Relaxed crystal structures

Sr2ZnMoO6 (I4/m), relaxed in r2SCAN+rVV10:
{"group": "I4/m", "cell": {"a": 5.541, "c": 7.999}, "sites": [["Sr", "4d", 0, 0.5, 0.25], ["Zn", "2a", 0, 0, 0], ["Mo", "2b", 0, 0, 0.5], ["O", "4e", 0, 0, 0.2604], ["O", "8h", 0.2181, 0.3018, 0]]}

BaSrPrNbO6 (P-1), relaxed in r2SCAN+rVV10:
{"group": "P-1", "cell": {"a": 6.001, "b": 6.038, "c": 8.496, "alpha": 90.52, "beta": 90.61, "gamma": 89.76}, "sites": [["Ba", "2i", 0.0052, 0.5263, 0.7499], ["Sr", "2i", 0.4891, 0.0355, 0.7521], ["Pr", "1a", 0, 0, 0], ["Pr", "1h", 0.5, 0.5, 0.5], ["Nb", "1b", 0, 0, 0.5], ["Nb", "1e", 0.5, 0.5, 0], ["O", "2i", 0.0922, 0.0019, 0.2731], ["O", "2i", 0.1964, 0.2606, 0.5409], ["O", "2i", 0.2339, 0.3083, 0.9681], ["O", "2i", 0.2602, 0.8045, 0.5531], ["O", "2i", 0.3166, 0.7715, 0.9497], ["O", "2i", 0.43, 0.5429, 0.2275]]}

BaSrPrNbO6 (P21), relaxed in r2SCAN+rVV10:
{"group": "P2_1", "cell": {"a": 5.983, "b": 6.046, "c": 8.491, "beta": 90.42}, "sites": [["Pr", "2a", 0.7463, 0, 0.7532], ["Nb", "2a", 0.7538, 0.0035, 0.2413], ["Ba", "2a", 0.7594, 0.5302, 0.5001], ["Sr", "2a", 0.7439, 0.4618, 0.0003], ["O", "2a", 0.8459, 1.0402, 0.0186], ["O", "2a", 0.6838, -0.0074, 0.4734], ["O", "2a", 0.9381, 0.276, 0.286], ["O", "2a", 0.5644, 0.7382, 0.1953], ["O", "2a", 0.0189, 0.8135, 0.28], ["O", "2a", 0.4859, 0.1943, 0.1963]]}

Sr2CaWO6 (P21/c), relaxed in r2SCAN+rVV10:
{"group": "P2_1/c", "cell": {"a": 5.744, "b": 5.851, "c": 9.994, "beta": 125.24}, "sites": [["Sr", "4e", 0.2396, 0.0424, 0.7488], ["Ca", "2a", 0, 0, 0], ["W", "2d", 0.5, 0, 0.5], ["O", "4e", 0.1908, 0.1877, 0.4598], ["O", "4e", 0.2694, 0.7314, 0.4528], ["O", "4e", 0.3552, 0.0263, 0.2727]]}
